Relaxed structures from a DFT study of one impact of a neutral 25 eV Ar atom on bare Cu(111); incident along the normal, on a line that passes 1.39 Å from Cu at the top and 1.43 Å from Cu at the top

They can include metastable forms, forms that only their symmetry keeps from distorting, and reference structures, such as a clean host or a free molecule. Many lattices were held, and may come from another functional. Learned potentials proposed many of the starting structures, and made any amorphous part.

A slab after an impact (155 Cu atoms), relaxed in r2SCAN with the first 31 atoms held:
155
Lattice="13.0813 5.035 0 -10.9011 8.8113 0 0 0 22.2" pbc="T T F"
Cu 0.727 1.259 2
Cu -1.453 2.518 2
Cu 2.907 2.518 2
Cu -3.634 3.776 2
Cu 0.727 3.776 2
Cu 5.087 3.776 2
Cu 9.448 3.776 2
Cu -5.814 5.035 2
Cu -1.454 5.035 2
Cu 2.907 5.035 2
Cu 7.267 5.035 2
Cu 11.628 5.035 2
Cu -3.634 6.294 2
Cu 0.727 6.294 2
Cu 5.087 6.294 2
Cu 9.448 6.294 2
Cu -5.814 7.552 2
Cu -1.454 7.552 2
Cu 2.907 7.552 2
Cu 7.267 7.553 2
Cu -7.994 8.811 2
Cu -3.634 8.811 2
Cu 0.727 8.811 2
Cu 5.087 8.811 2
Cu -5.814 10.07 2
Cu -1.453 10.07 2
Cu 2.907 10.07 2
Cu -3.634 11.329 2
Cu 0.727 11.329 2
Cu 5.087 11.329 2
Cu 2.907 12.587 2
Cu -0.733 1.263 4.082
Cu -2.912 2.518 4.08
Cu 1.451 2.517 4.085
Cu 5.821 2.522 4.093
Cu -0.724 3.785 4.082
Cu 3.633 3.776 4.092
Cu 7.988 3.783 4.088
Cu -2.905 5.03 4.081
Cu 1.461 5.035 4.084
Cu 5.807 5.031 4.089
Cu 10.176 5.034 4.084
Cu -5.081 6.3 4.081
Cu -0.732 6.296 4.081
Cu 3.635 6.299 4.084
Cu 7.994 6.294 4.082
Cu 1.452 7.545 4.082
Cu 5.821 7.549 4.083
Cu -7.263 7.55 4.082
Cu -2.907 7.553 4.08
Cu -9.442 8.817 4.083
Cu -5.093 8.814 4.083
Cu -0.723 8.815 4.081
Cu 3.635 8.812 4.081
Cu 7.989 8.817 4.082
Cu -7.265 10.08 4.087
Cu -2.907 10.063 4.081
Cu 1.456 10.068 4.081
Cu 5.812 10.068 4.081
Cu -0.736 11.328 4.082
Cu 3.633 11.333 4.084
Cu 1.453 12.584 4.082
Cu 0 0.003 6.158
Cu 2.182 1.265 6.166
Cu -0.002 2.521 6.16
Cu 4.357 2.521 6.183
Cu -2.188 3.781 6.157
Cu 2.182 3.783 6.17
Cu 6.536 3.78 6.185
Cu -4.361 5.037 6.157
Cu 0 5.03 6.158
Cu 4.368 5.034 6.172
Cu 8.71 5.034 6.166
Cu -6.544 6.298 6.158
Cu -2.176 6.301 6.157
Cu 2.182 6.293 6.16
Cu 6.538 6.301 6.162
Cu 10.898 6.296 6.158
Cu -4.358 7.549 6.157
Cu 4.359 7.547 6.159
Cu -8.718 7.559 6.16
Cu 0.004 7.55 6.157
Cu 8.723 7.551 6.158
Cu -6.532 8.819 6.162
Cu -2.188 8.812 6.157
Cu 2.182 8.816 6.158
Cu 6.543 8.815 6.159
Cu -4.362 10.077 6.162
Cu -0.001 10.061 6.157
Cu 4.366 10.068 6.158
Cu -2.178 11.331 6.16
Cu 2.179 11.331 6.159
Cu -0.006 12.588 6.158
Cu 0.729 1.275 8.24
Cu -1.454 2.515 8.235
Cu -3.632 3.783 8.232
Cu 0.726 3.781 8.242
Cu 9.441 3.776 8.236
Cu -5.809 5.033 8.233
Cu -1.454 5.035 8.229
Cu 2.906 5.03 8.248
Cu 11.62 5.032 8.233
Cu -3.639 6.298 8.232
Cu 0.731 6.298 8.234
Cu 5.09 6.294 8.243
Cu 9.439 6.301 8.24
Cu -1.452 7.546 8.232
Cu 2.916 7.55 8.235
Cu -5.812 7.557 8.233
Cu 7.265 7.55 8.238
Cu -7.995 8.818 8.239
Cu -3.628 8.815 8.233
Cu 0.725 8.81 8.233
Cu 5.087 8.817 8.234
Cu -5.813 10.074 8.249
Cu -1.455 10.071 8.233
Cu 2.907 10.068 8.234
Cu -3.644 11.328 8.244
Cu 0.728 11.33 8.232
Cu 5.09 11.335 8.234
Cu 2.903 12.596 8.234
Cu 2.915 2.525 8.268
Cu 5.084 3.789 8.282
Cu 7.269 5.04 8.259
Cu -0.73 1.26 10.308
Cu -2.908 2.522 10.312
Cu 5.825 2.521 10.35
Cu -0.722 3.781 10.313
Cu 7.991 3.783 10.322
Cu -2.903 5.032 10.31
Cu 1.459 5.032 10.321
Cu 10.175 5.036 10.309
Cu -5.08 6.302 10.31
Cu -0.731 6.294 10.309
Cu 3.636 6.302 10.321
Cu 1.455 7.542 10.311
Cu 5.823 7.55 10.315
Cu -7.263 7.556 10.311
Cu -2.905 7.553 10.31
Cu -9.444 8.817 10.311
Cu -5.091 8.815 10.313
Cu -0.721 8.814 10.309
Cu 3.64 8.811 10.313
Cu 7.991 8.819 10.311
Cu -7.266 10.086 10.34
Cu -2.905 10.064 10.312
Cu 1.459 10.065 10.31
Cu 5.818 10.071 10.31
Cu -0.732 11.327 10.31
Cu 3.635 11.331 10.31
Cu 1.455 12.58 10.314
Cu 1.454 2.518 10.351
Cu 3.633 3.784 10.377
Cu 5.811 5.035 10.367
Cu 8.001 6.302 10.352
